Relaxed structures from a DFT study of O2 on S's site in free-standing monolayer 1T-SnS2

They can include metastable forms and reference structures, such as a clean host or a free molecule. Learned potentials proposed many of the starting structures, and made any amorphous part.

A slab (O2S71Sn36, charge +1, net moment 1 μB), relaxed in r2SCAN+rVV10:
109
Lattice="21.931 0 0 -10.9655 18.9928 0 0 0 19" pbc="T T F"
S 1.942 1.058 7.664
S 20.074 1.07 7.66
S 0.013 4.327 7.669
S 16.377 1.081 7.812
S 3.685 4.241 7.808
S 18.269 4.256 7.793
S 5.51 1.046 7.91
S 7.323 4.212 7.92
S 10.967 4.209 7.948
S 14.606 4.233 7.897
S -1.839 7.444 7.859
S 1.848 7.438 7.856
S 5.493 7.388 7.903
S 9.145 7.372 7.935
S 12.793 7.384 7.934
S 16.441 7.413 7.906
S 7.309 10.531 7.946
S 10.971 10.528 7.947
S 0 10.595 7.946
S 3.663 10.58 7.948
S 9.146 1.046 7.981
S 12.791 1.044 7.97
S -3.664 10.591 7.958
S 14.618 10.572 7.964
S -5.497 13.74 7.997
S -1.831 13.744 8
S 1.838 13.743 8.001
S 5.497 13.736 7.999
S 9.137 13.665 7.962
S 12.775 13.732 7.988
S -7.347 16.874 7.966
S -3.664 16.888 8
S 0.01 16.89 8.015
S 3.691 16.882 8.01
S 7.398 16.87 8.036
S 10.87 16.875 8.007
Sn 0.068 0.217 9.059
Sn -1.722 3.184 9.132
Sn 1.761 3.177 9.139
Sn 18.232 0.119 9.151
Sn 3.655 0.025 9.334
Sn 5.455 3.174 9.342
Sn 16.476 3.212 9.296
Sn -3.635 6.334 9.313
Sn 3.64 6.316 9.32
Sn 0.006 6.368 9.261
Sn 7.305 0.011 9.443
Sn 14.627 0.013 9.425
Sn 9.132 3.165 9.421
Sn 12.803 3.169 9.406
Sn 7.304 6.316 9.385
Sn 10.971 6.317 9.407
Sn 14.633 6.336 9.378
Sn -5.477 9.502 9.41
Sn -1.827 9.517 9.392
Sn 1.827 9.509 9.387
Sn 5.467 9.465 9.4
Sn 9.138 9.46 9.413
Sn 12.809 9.474 9.415
Sn 7.289 12.592 9.438
Sn 10.987 12.595 9.427
Sn 12.755 15.86 9.445
Sn 10.968 0.009 9.465
Sn -7.317 12.672 9.451
Sn -3.659 12.677 9.459
Sn -0.002 12.675 9.454
Sn 3.654 12.662 9.452
Sn 9.139 15.66 9.465
Sn -5.495 15.841 9.464
Sn -1.831 15.839 9.478
Sn 1.832 15.835 9.482
Sn 5.494 15.824 9.496
O 0.019 2.163 9.89
O 9.268 18.744 10.468
S 3.506 2.137 10.728
S 18.415 2.12 10.664
S -1.759 5.193 10.703
S 1.761 5.194 10.707
S 14.706 2.131 10.833
S 5.439 5.26 10.819
S 16.5 5.263 10.805
S -3.631 8.406 10.839
S 0.001 8.413 10.817
S 3.627 8.391 10.837
S 5.645 18.011 10.836
S -9.335 18.123 10.761
S 7.256 2.131 10.87
S 10.98 2.127 10.9
S 9.129 5.272 10.872
S 12.822 5.271 10.865
S 7.297 8.413 10.866
S 10.973 8.421 10.878
S 14.641 8.42 10.873
S -5.488 11.607 10.908
S -1.828 11.6 10.904
S 1.829 11.595 10.9
S 5.468 11.556 10.9
S 9.142 11.57 10.889
S 12.802 11.574 10.903
S 7.291 14.68 10.941
S 11.006 14.695 10.936
S -7.351 14.823 10.917
S -3.672 14.787 10.935
S 0.002 14.779 10.94
S 3.67 14.78 10.944
S -5.55 17.979 10.885
S -1.838 17.956 10.931
S 1.871 17.959 10.929
S 9.303 17.426 11.34

A slab (O2S71Sn36, charge +2), relaxed in HSE06:
109
Lattice="21.9573 0 0 -10.9787 19.0156 0 0 0 19" pbc="T T F"
S 20.05 1.036 7.681
S 5.483 1.138 7.725
S 0.027 4.289 7.741
S 7.405 4.306 7.719
S 18.265 4.254 7.728
S 12.787 13.576 7.67
S -7.357 16.824 7.665
S -3.639 16.891 7.731
S 9.154 1.082 7.77
S 12.798 1.066 7.795
S 16.43 1.06 7.766
S 10.994 4.243 7.801
S 14.626 4.236 7.789
S -1.839 7.417 7.793
S 9.147 7.415 7.846
S 12.799 7.397 7.815
S 16.458 7.4 7.797
S 10.956 10.541 7.837
S 14.637 10.529 7.797
S -3.666 10.562 7.811
S 0.012 10.558 7.833
S -5.499 13.708 7.773
S -1.824 13.721 7.801
S 1.841 13.722 7.834
S 0.012 16.902 7.791
S 3.666 16.894 7.811
S 7.335 16.88 7.821
S 1.79 1.066 7.895
S 1.856 7.389 7.858
S 5.469 7.373 7.892
S 3.666 10.554 7.872
S 7.313 10.561 7.882
S 5.497 13.726 7.858
S 9.154 13.752 7.862
S 11.047 17.004 7.945
S 3.606 4.131 7.978
Sn -7.213 18.905 8.904
Sn 12.767 15.588 9.006
Sn 20.105 3.19 9.115
Sn 5.658 3.32 9.091
Sn 14.627 0 9.246
Sn 18.238 0.011 9.209
Sn 9.201 3.185 9.237
Sn 16.464 3.179 9.218
Sn 18.289 6.338 9.232
Sn -0.031 6.375 9.249
Sn 14.657 12.614 9.221
Sn -5.427 15.802 9.185
Sn -1.799 15.831 9.228
Sn -3.589 18.994 9.189
Sn 0.027 19.008 9.242
Sn 21.777 0.225 9.286
Sn 12.825 3.175 9.256
Sn 10.991 6.346 9.279
Sn 14.64 6.337 9.257
Sn 7.339 6.396 9.306
Sn -1.832 9.513 9.268
Sn 1.826 9.513 9.313
Sn 5.476 9.513 9.336
Sn 9.141 9.507 9.32
Sn 12.807 9.489 9.275
Sn 16.473 9.487 9.266
Sn 10.931 12.621 9.282
Sn -3.638 12.656 9.254
Sn 0.01 12.67 9.277
Sn 3.657 12.678 9.313
Sn 7.306 12.683 9.321
Sn 1.841 15.841 9.266
Sn 5.482 15.847 9.285
Sn 9.135 15.873 9.321
Sn 1.595 3.166 9.358
Sn 3.627 6.335 9.36
O -0.198 2.207 9.985
S 7.229 2.117 10.623
S 18.34 2.132 10.628
S -7.384 14.896 10.592
S -5.45 17.966 10.553
S 10.961 2.105 10.701
S 14.649 2.115 10.693
S -1.828 5.229 10.651
S 5.496 5.222 10.738
S 9.137 5.263 10.716
S 12.809 5.278 10.717
S 16.474 5.275 10.688
S -3.66 8.439 10.71
S -0.022 8.45 10.733
S 10.985 8.45 10.748
S 14.639 8.452 10.719
S -5.499 11.644 10.706
S -1.836 11.624 10.724
S 12.82 11.649 10.698
S -3.667 14.795 10.681
S -0.008 14.798 10.712
S 3.658 14.802 10.743
S 11.043 14.813 10.682
S -1.826 17.964 10.676
S 1.828 17.964 10.708
S 5.482 17.979 10.703
S 9.11 18.057 10.714
S 1.739 5.276 10.77
S 3.645 8.439 10.791
S 7.316 8.451 10.787
S 1.821 11.624 10.756
S 5.485 11.629 10.779
S 9.147 11.626 10.775
S 7.33 14.817 10.763
O -9.876 18.756 10.919
S 2.582 0.111 11.162
S 2.834 2.126 11.335

A slab (O2S71Sn36, charge +2), relaxed in HSE06:
109
Lattice="21.9573 0 0 -10.9787 19.0156 0 0 0 19" pbc="T T F"
S 20.178 1.087 7.648
S 0.036 4.336 7.713
S 1.932 1.04 7.758
S 16.421 1.026 7.847
S 18.306 4.284 7.785
S 12.677 1.11 7.856
S 3.68 4.236 7.868
S 14.619 4.23 7.9
S 5.49 7.385 7.947
S 16.467 7.439 7.934
S -1.823 7.476 7.901
S 1.855 7.454 7.912
S 5.499 1.041 7.982
S 9.12 1.043 8.019
S 7.314 4.214 7.959
S 10.954 4.234 7.953
S 9.153 7.374 7.963
S 12.812 7.395 7.964
S 7.319 10.507 7.972
S 10.996 10.542 7.996
S -3.653 10.625 8.027
S 0.02 10.638 8.029
S 3.666 10.598 8.015
S 14.644 10.6 8.022
S 9.155 13.66 8.007
S 5.506 13.731 8.061
S -5.494 13.766 8.085
S -1.807 13.774 8.101
S 1.88 13.803 8.129
S 12.792 13.759 8.07
S -7.362 16.893 8.06
S -3.662 16.905 8.089
S 0.047 16.904 8.108
S 7.374 16.862 8.099
S 10.856 16.901 8.116
S 3.839 16.933 8.215
Sn 18.388 0.175 9.075
Sn -1.707 3.221 9.135
Sn 14.432 0.146 9.207
Sn 0.078 0.2 9.177
Sn 1.763 3.172 9.195
Sn 16.517 3.249 9.267
Sn -3.63 6.363 9.316
Sn 0.013 6.388 9.296
Sn 3.652 0.024 9.411
Sn 5.45 3.176 9.388
Sn 9.119 3.178 9.433
Sn 12.784 3.226 9.375
Sn 3.639 6.314 9.361
Sn 7.307 6.318 9.411
Sn 10.98 6.334 9.418
Sn 14.658 6.363 9.381
Sn 5.472 9.449 9.434
Sn 9.167 9.447 9.433
Sn -5.476 9.526 9.447
Sn -1.82 9.541 9.442
Sn 1.835 9.518 9.441
Sn 12.831 9.49 9.445
Sn 7.285 0.013 9.498
Sn 10.908 0.011 9.487
Sn 7.33 12.527 9.452
Sn 11.012 12.606 9.482
Sn -7.32 12.69 9.513
Sn -3.658 12.697 9.533
Sn 0.01 12.699 9.547
Sn 3.675 12.65 9.531
Sn 9.146 15.635 9.509
Sn -5.505 15.859 9.541
Sn 12.772 15.876 9.527
Sn 5.619 15.706 9.596
Sn -1.835 15.857 9.56
Sn 1.851 15.862 9.619
O -0.006 2.164 9.927
O 9.168 18.74 10.42
S 18.416 2.162 10.603
S -1.771 5.212 10.702
S 1.755 5.2 10.735
S 3.51 2.145 10.776
S 14.744 2.06 10.753
S 5.449 5.265 10.841
S 16.509 5.268 10.783
S 0.004 8.428 10.849
S -9.33 18.14 10.836
S 7.273 2.139 10.894
S 11.013 2.136 10.868
S 9.148 5.273 10.873
S 12.851 5.263 10.853
S -3.636 8.412 10.853
S 3.635 8.391 10.866
S 7.317 8.411 10.876
S 11 8.41 10.888
S 14.66 8.427 10.882
S 5.496 11.538 10.925
S 9.172 11.537 10.908
S 12.818 11.586 10.941
S -5.557 18.002 10.942
S 1.903 18.066 10.905
S -5.492 11.615 10.952
S -1.822 11.616 10.961
S 1.851 11.617 10.963
S 7.351 14.542 10.997
S 10.978 14.744 10.98
S -7.362 14.832 10.98
S -3.67 14.807 10.999
S 0.018 14.814 11.027
S 3.746 14.835 11.036
S -1.843 17.991 10.978
S 6.627 17.832 11.298
S 8.658 17.538 11.352

A slab (O2S71Sn36, charge +1, net moment 1 μB), relaxed in HSE06:
109
Lattice="21.9573 0 0 -10.9787 19.0156 0 0 0 19" pbc="T T F"
S 1.923 1.033 7.694
S 20.138 0.988 7.723
S 16.316 1.125 7.651
S 0.006 4.297 7.656
S 3.683 4.246 7.776
S 18.299 4.232 7.76
S 14.61 4.26 7.825
S -1.84 7.424 7.827
S 1.844 7.429 7.824
S 5.515 1.052 7.856
S 9.141 1.059 7.894
S 12.765 1.061 7.856
S 7.323 4.234 7.866
S 10.964 4.238 7.876
S 5.498 7.41 7.866
S 9.15 7.408 7.896
S 12.799 7.414 7.891
S 16.462 7.41 7.865
S -3.667 10.581 7.912
S -0.003 10.582 7.894
S 3.667 10.583 7.902
S 7.323 10.57 7.921
S 10.98 10.574 7.934
S 14.634 10.583 7.931
S -1.838 13.739 7.928
S 1.834 13.739 7.919
S 5.507 13.744 7.937
S -7.345 16.878 7.935
S -3.67 16.899 7.924
S -0.007 16.904 7.914
S 3.665 16.894 7.89
S 7.39 16.877 7.946
S -5.503 13.74 7.951
S 9.154 13.731 7.967
S 12.795 13.762 7.981
S 10.903 16.935 8.071
Sn 18.106 0.126 8.941
Sn -1.723 3.147 9.114
Sn 1.775 3.173 9.114
Sn 0.125 0.197 9.197
Sn 16.471 3.222 9.211
Sn 0.003 6.351 9.221
Sn 3.695 0.015 9.295
Sn 10.957 0.008 9.349
Sn 14.577 0.008 9.281
Sn 5.466 3.182 9.283
Sn 9.135 3.178 9.335
Sn 12.797 3.186 9.302
Sn -3.641 6.322 9.261
Sn 3.648 6.326 9.27
Sn 7.311 6.338 9.326
Sn 10.974 6.341 9.341
Sn 14.639 6.35 9.312
Sn -1.83 9.511 9.335
Sn 1.827 9.51 9.328
Sn 5.477 9.492 9.348
Sn 7.321 0.009 9.352
Sn -5.482 9.503 9.354
Sn 9.147 9.496 9.372
Sn 12.818 9.499 9.37
Sn 7.304 12.641 9.397
Sn 11.002 12.641 9.416
Sn -7.317 12.68 9.406
Sn -3.66 12.679 9.387
Sn -0.006 12.678 9.369
Sn 3.652 12.676 9.373
Sn -1.836 15.848 9.376
Sn 1.815 15.846 9.361
Sn 5.476 15.847 9.376
Sn -9.147 15.871 9.449
Sn -5.486 15.851 9.394
Sn 9.166 15.739 9.466
O 0.042 2.178 9.888
S 18.39 2.035 10.55
S -1.776 5.17 10.649
S 3.547 2.145 10.671
S 14.695 2.12 10.695
S 1.771 5.202 10.652
S 5.454 5.274 10.746
S 16.506 5.25 10.724
S -0.003 8.411 10.747
S 5.571 18.056 10.669
S 7.28 2.132 10.774
S 10.987 2.127 10.779
S 9.139 5.282 10.786
S 12.826 5.274 10.77
S -3.637 8.399 10.767
S 3.633 8.41 10.767
S 7.304 8.436 10.8
S 10.982 8.438 10.813
S 14.657 8.424 10.801
S -5.481 11.607 10.835
S -1.826 11.606 10.817
S 1.825 11.611 10.809
S 5.468 11.598 10.825
S 9.144 11.607 10.843
S -3.658 14.797 10.839
S 0.001 14.796 10.822
S 3.655 14.813 10.821
S -5.504 17.993 10.803
S -1.832 17.974 10.814
S 1.845 17.98 10.789
S -9.179 18.111 10.768
O 9.68 18.848 10.819
S 12.827 11.591 10.854
S 11.019 14.737 10.906
S -7.316 14.818 10.869
S 7.272 14.765 10.868
S 9.059 17.538 11.349

A slab (O2S71Sn36, charge +1, net moment 1 μB), relaxed in HSE06:
109
Lattice="21.9573 0 0 -10.9787 19.0156 0 0 0 19" pbc="T T F"
S 1.923 1.034 7.696
S 20.141 0.987 7.734
S 16.317 1.128 7.657
S 0.005 4.295 7.664
S 3.684 4.245 7.777
S 18.3 4.23 7.773
S 14.612 4.259 7.837
S -1.841 7.42 7.834
S 1.843 7.426 7.824
S 5.518 1.052 7.855
S 9.144 1.059 7.897
S 12.767 1.063 7.862
S 7.326 4.233 7.867
S 10.967 4.237 7.882
S 5.499 7.408 7.863
S 9.153 7.406 7.896
S 12.802 7.411 7.897
S 16.463 7.407 7.875
S -3.667 10.578 7.915
S -0.004 10.58 7.894
S 3.666 10.581 7.896
S 7.325 10.569 7.913
S 10.982 10.573 7.931
S 14.636 10.581 7.933
S -5.501 13.738 7.95
S -1.838 13.737 7.927
S 1.832 13.738 7.915
S 5.506 13.742 7.928
S -7.343 16.878 7.932
S -3.668 16.899 7.923
S -0.007 16.905 7.914
S 3.664 16.895 7.887
S 7.387 16.878 7.937
S 9.156 13.732 7.959
S 12.797 13.763 7.978
S 10.906 16.939 8.07
Sn 18.105 0.124 8.942
Sn -1.721 3.145 9.127
Sn 1.778 3.173 9.118
Sn 0.13 0.196 9.205
Sn 16.473 3.221 9.224
Sn 0.005 6.349 9.227
Sn 3.699 0.015 9.292
Sn 14.578 0.007 9.284
Sn 5.469 3.182 9.283
Sn 9.137 3.178 9.34
Sn 12.799 3.185 9.312
Sn -3.64 6.321 9.273
Sn 3.649 6.326 9.269
Sn 7.312 6.338 9.325
Sn 10.976 6.341 9.346
Sn 14.64 6.349 9.322
Sn -1.829 9.509 9.339
Sn 1.828 9.509 9.326
Sn 5.478 9.492 9.342
Sn 7.323 0.009 9.352
Sn 10.959 0.008 9.353
Sn -5.481 9.502 9.36
Sn 9.148 9.496 9.367
Sn 12.818 9.499 9.372
Sn 7.305 12.641 9.387
Sn 11.003 12.643 9.41
Sn -7.316 12.68 9.405
Sn -3.659 12.677 9.387
Sn -0.005 12.677 9.367
Sn 3.652 12.675 9.366
Sn -1.835 15.847 9.375
Sn 1.816 15.845 9.358
Sn 5.476 15.845 9.367
Sn -9.145 15.871 9.447
Sn -5.485 15.85 9.391
Sn 9.164 15.741 9.458
O 0.046 2.177 9.896
S 18.392 2.028 10.559
S 3.551 2.144 10.672
S 14.696 2.116 10.704
S -1.773 5.169 10.66
S 1.775 5.203 10.656
S 16.507 5.25 10.737
S 5.456 5.275 10.745
S 5.571 18.051 10.668
S 7.281 2.131 10.776
S 10.987 2.125 10.786
S 9.139 5.283 10.788
S 12.826 5.274 10.779
S -3.635 8.4 10.775
S 0 8.411 10.75
S 3.636 8.411 10.764
S 7.304 8.438 10.796
S 10.981 8.441 10.814
S 14.656 8.427 10.807
S -5.48 11.608 10.836
S -1.824 11.606 10.817
S 1.827 11.611 10.805
S 5.47 11.599 10.817
S 9.143 11.609 10.836
S -3.657 14.796 10.837
S 0.002 14.794 10.82
S 3.656 14.811 10.815
S -5.501 17.992 10.801
S -1.831 17.972 10.815
S 1.846 17.977 10.791
S -9.169 18.108 10.769
O 9.704 18.841 10.839
S 12.826 11.594 10.852
S 11.017 14.74 10.9
S -7.314 14.817 10.867
S 7.271 14.765 10.858
S 9.047 17.54 11.343

A slab (O2S71Sn36), relaxed in HSE06:
109
Lattice="21.9573 0 0 -10.9787 19.0156 0 0 0 19" pbc="T T F"
S 1.912 1.048 7.865
S 5.535 1.066 7.933
S -0.015 4.277 7.853
S 3.689 4.254 7.897
S 1.838 7.411 7.944
S 9.17 1.068 7.97
S 12.814 1.066 7.992
S 16.462 1.053 8.009
S 7.345 4.244 7.962
S 11.004 4.24 8.002
S 14.667 4.223 8.026
S 18.322 4.197 8.004
S -1.847 7.398 7.981
S 5.51 7.414 7.967
S 9.173 7.418 8.008
S 12.825 7.409 8.031
S 16.476 7.389 8.026
S -3.673 10.558 8.021
S -0.014 10.557 7.987
S 3.659 10.56 7.987
S 7.333 10.579 8.022
S -5.505 13.727 8.032
S -1.847 13.721 7.996
S 1.815 13.719 7.986
S 5.478 13.712 8.013
S -7.328 16.876 8.008
S -3.662 16.894 7.977
S -0.012 16.899 7.976
S 3.632 16.891 7.987
S 7.273 16.857 8.032
S 20.13 0.953 8.075
S 10.989 10.596 8.06
S 14.635 10.578 8.052
S 9.156 13.754 8.079
S 12.791 13.774 8.093
S 10.931 16.988 8.206
Sn 1.798 3.184 9.28
Sn 3.729 0.016 9.381
Sn 7.345 0.007 9.412
Sn 10.976 0.001 9.431
Sn -1.708 3.118 9.397
Sn 5.488 3.189 9.382
Sn 9.159 3.181 9.43
Sn -3.634 6.3 9.449
Sn 0.01 6.337 9.373
Sn 3.664 6.332 9.384
Sn 7.33 6.348 9.426
Sn 1.826 9.5 9.425
Sn 5.487 9.501 9.443
Sn -0.011 12.668 9.438
Sn 3.642 12.663 9.445
Sn -1.836 15.845 9.431
Sn 1.807 15.838 9.43
Sn 3.624 19.004 9.448
Sn 0.168 0.214 9.462
Sn 12.828 3.175 9.46
Sn 16.515 3.165 9.479
Sn 10.992 6.346 9.463
Sn 14.656 6.334 9.474
Sn -5.483 9.498 9.484
Sn -1.832 9.498 9.451
Sn 9.157 9.518 9.481
Sn 12.816 9.515 9.496
Sn -7.323 12.693 9.509
Sn -3.665 12.674 9.469
Sn 7.299 12.668 9.491
Sn 10.984 12.696 9.541
Sn 5.445 15.826 9.456
Sn 9.108 15.825 9.539
Sn -5.485 15.855 9.456
Sn 7.233 18.992 9.461
Sn -9.151 15.9 9.555
O 0.116 2.224 10.126
S 3.613 2.154 10.788
S 1.815 5.228 10.799
S 5.485 5.284 10.847
S 7.307 2.128 10.852
S 10.98 2.115 10.886
S 14.66 2.104 10.905
S 18.397 2.111 10.895
S -1.745 5.206 10.856
S 9.149 5.286 10.889
S 12.821 5.281 10.917
S 16.501 5.272 10.922
S -3.633 8.414 10.91
S 0.009 8.422 10.869
S 3.647 8.419 10.868
S 7.314 8.445 10.899
S 14.652 8.443 10.936
S 10.983 8.45 10.931
S -5.478 11.617 10.936
S -1.827 11.611 10.903
S 1.815 11.602 10.888
S 5.461 11.594 10.912
S -3.654 14.799 10.902
S -0.015 14.785 10.884
S 3.619 14.772 10.896
S 5.386 17.935 10.918
S -5.446 17.992 10.87
S -1.828 17.966 10.876
S 1.794 17.954 10.889
S -9.018 18.093 10.905
S 9.135 11.623 10.951
S 12.819 11.623 10.968
S -7.3 14.823 10.954
S 7.242 14.758 10.956
S 10.98 14.814 11.001
S 8.762 17.832 11.147
O 10.046 18.749 11.146

A slab (O2S71Sn36), relaxed in HSE06:
109
Lattice="21.9573 0 0 -10.9787 19.0156 0 0 0 19" pbc="T T F"
S 20.08 1.105 7.637
S 0.009 4.339 7.642
S 1.902 1.044 7.685
S 16.427 1.067 7.845
S 3.675 4.244 7.786
S 18.283 4.276 7.762
S -1.842 7.464 7.82
S 1.849 7.455 7.828
S 5.489 1.038 7.9
S 7.322 4.219 7.892
S 10.978 4.215 7.917
S 14.625 4.236 7.869
S 5.496 7.408 7.885
S 9.15 7.396 7.92
S 12.803 7.401 7.904
S 16.458 7.432 7.864
S -3.667 10.61 7.922
S 0.004 10.616 7.918
S 3.669 10.602 7.942
S 14.633 10.591 7.938
S 9.152 1.045 7.952
S 12.821 1.039 7.959
S 7.32 10.571 7.972
S 10.973 10.564 7.964
S 12.79 13.748 8.008
S -5.506 13.756 7.979
S -1.83 13.764 7.973
S 1.848 13.763 7.995
S 5.508 13.759 8.038
S -7.369 16.88 7.975
S -3.673 16.906 7.976
S 0.017 16.909 7.995
S 3.712 16.894 8.031
S 9.145 13.742 8.083
S 7.421 16.871 8.126
S 10.875 16.869 8.076
Sn 0.008 0.201 9.099
Sn -1.734 3.185 9.093
Sn 1.74 3.167 9.111
Sn 18.313 0.114 9.21
Sn 0.001 6.375 9.209
Sn 3.619 0.015 9.332
Sn 5.445 3.172 9.3
Sn 16.504 3.21 9.266
Sn -3.643 6.344 9.256
Sn 3.637 6.321 9.276
Sn 7.306 6.324 9.343
Sn 14.651 6.343 9.323
Sn -1.83 9.533 9.339
Sn 1.83 9.526 9.348
Sn 7.301 0.011 9.399
Sn 10.986 0.011 9.424
Sn 14.672 0.012 9.424
Sn 9.137 3.167 9.369
Sn 12.823 3.171 9.363
Sn 10.981 6.326 9.361
Sn -5.487 9.517 9.356
Sn 5.473 9.484 9.381
Sn 9.147 9.482 9.407
Sn 12.822 9.49 9.38
Sn -3.666 12.698 9.412
Sn 0.002 12.698 9.415
Sn 3.668 12.687 9.445
Sn 14.624 12.69 9.425
Sn -5.513 15.863 9.433
Sn -1.834 15.863 9.435
Sn 7.304 12.628 9.486
Sn 11 12.627 9.465
Sn 1.846 15.862 9.461
Sn 5.527 15.855 9.536
Sn 12.752 15.877 9.475
Sn 9.168 15.73 9.657
O 0.004 2.192 9.865
O 9.238 18.778 10.303
S 18.417 2.19 10.642
S -1.766 5.22 10.636
S 1.758 5.208 10.647
S 3.513 2.159 10.686
S 16.51 5.289 10.738
S 7.263 2.137 10.805
S 10.983 2.135 10.836
S 14.706 2.159 10.793
S 5.442 5.266 10.758
S 9.136 5.274 10.807
S 12.832 5.281 10.797
S -3.638 8.422 10.766
S -0.004 8.428 10.75
S 3.622 8.393 10.784
S 7.299 8.406 10.826
S 10.991 8.415 10.83
S 14.662 8.423 10.806
S -5.488 11.615 10.847
S -1.832 11.616 10.838
S -5.546 18.002 10.839
S -9.309 18.148 10.755
S 5.619 18.06 10.846
S 5.455 11.546 10.888
S 9.154 11.548 10.902
S 1.822 11.608 10.853
S 12.842 11.553 10.877
S -7.336 14.827 10.891
S -3.671 14.805 10.876
S -0.005 14.8 10.886
S 3.655 14.799 10.929
S -1.843 17.983 10.868
S 1.857 17.99 10.887
S 11.073 14.648 10.984
S 7.255 14.655 11.003
S 9.264 17.514 11.363

A slab (O2S71Sn36, charge -1, net moment 1 μB), relaxed in r2SCAN+rVV10:
109
Lattice="21.931 0 0 -10.9655 18.9928 0 0 0 19" pbc="T T F"
S 1.915 1.051 7.85
S 0.001 4.272 7.84
S 5.538 1.057 7.928
S 3.684 4.256 7.889
S 1.845 7.393 7.936
S 9.16 1.068 7.969
S 12.799 1.056 7.985
S 16.44 1.054 7.991
S 7.353 4.245 7.961
S 10.984 4.243 8.002
S 14.661 4.223 8.02
S 18.298 4.197 7.992
S -1.842 7.391 7.975
S 5.508 7.405 7.967
S 9.169 7.399 8.011
S 12.812 7.402 8.035
S 16.463 7.37 8.024
S 3.669 10.55 7.984
S -3.655 10.551 8.022
S -0.019 10.55 7.985
S 7.321 10.57 8.022
S -5.496 13.711 8.035
S -1.84 13.694 7.996
S 1.814 13.702 7.984
S 5.478 13.684 8.006
S 7.275 16.835 8.012
S -7.306 16.861 8
S -3.663 16.88 7.977
S -0.002 16.883 7.973
S 3.622 16.874 7.976
S 20.114 0.946 8.055
S 10.991 10.587 8.063
S 14.613 10.573 8.055
S 9.15 13.734 8.073
S 12.783 13.746 8.09
S 10.915 16.972 8.187
Sn 1.803 3.181 9.288
Sn 3.728 0.018 9.388
Sn 7.339 0.008 9.427
Sn 10.964 0.001 9.445
Sn -1.699 3.112 9.399
Sn 5.488 3.186 9.395
Sn 9.153 3.178 9.448
Sn 0.014 6.329 9.379
Sn 3.664 6.325 9.397
Sn 7.326 6.341 9.446
Sn 1.828 9.488 9.439
Sn -1.832 15.825 9.449
Sn 1.807 15.818 9.443
Sn 0.174 0.214 9.457
Sn 12.816 3.172 9.475
Sn 16.5 3.159 9.484
Sn -3.625 6.291 9.46
Sn 10.984 6.339 9.484
Sn 14.643 6.326 9.491
Sn -5.472 9.486 9.504
Sn -1.825 9.486 9.467
Sn 5.484 9.49 9.46
Sn 9.15 9.507 9.502
Sn 12.805 9.504 9.517
Sn 3.641 12.646 9.459
Sn -7.31 12.678 9.529
Sn -3.657 12.659 9.489
Sn -0.008 12.652 9.455
Sn 7.294 12.653 9.505
Sn -5.476 15.837 9.473
Sn 5.441 15.806 9.46
Sn 9.102 15.806 9.541
Sn 3.621 18.982 9.452
Sn 7.226 18.967 9.451
Sn 10.975 12.681 9.559
Sn -9.139 15.88 9.563
O 0.124 2.221 10.149
S 3.598 2.146 10.814
S 1.816 5.219 10.824
S 7.31 2.118 10.887
S 10.962 2.106 10.921
S 14.659 2.093 10.93
S 18.374 2.1 10.912
S -1.74 5.204 10.879
S 5.478 5.287 10.881
S 9.143 5.278 10.927
S -3.613 8.394 10.944
S 0.004 8.405 10.899
S 3.653 8.402 10.9
S 7.297 8.432 10.937
S -1.819 11.595 10.938
S 1.814 11.598 10.921
S 5.46 11.582 10.943
S -3.657 14.779 10.939
S -0.002 14.761 10.919
S 3.611 14.753 10.924
S 1.799 17.934 10.916
S 5.383 17.923 10.934
S -5.441 17.975 10.9
S -1.825 17.956 10.91
S -9.016 18.087 10.927
S 12.808 5.284 10.954
S 16.489 5.26 10.95
S 10.983 8.434 10.971
S 14.629 8.427 10.975
S -5.471 11.616 10.976
S 9.125 11.624 10.988
S 12.808 11.611 11.005
S 7.244 14.742 10.98
S -7.281 14.803 10.988
S 10.958 14.799 11.03
S 8.752 17.816 11.16
O 10.029 18.76 11.159
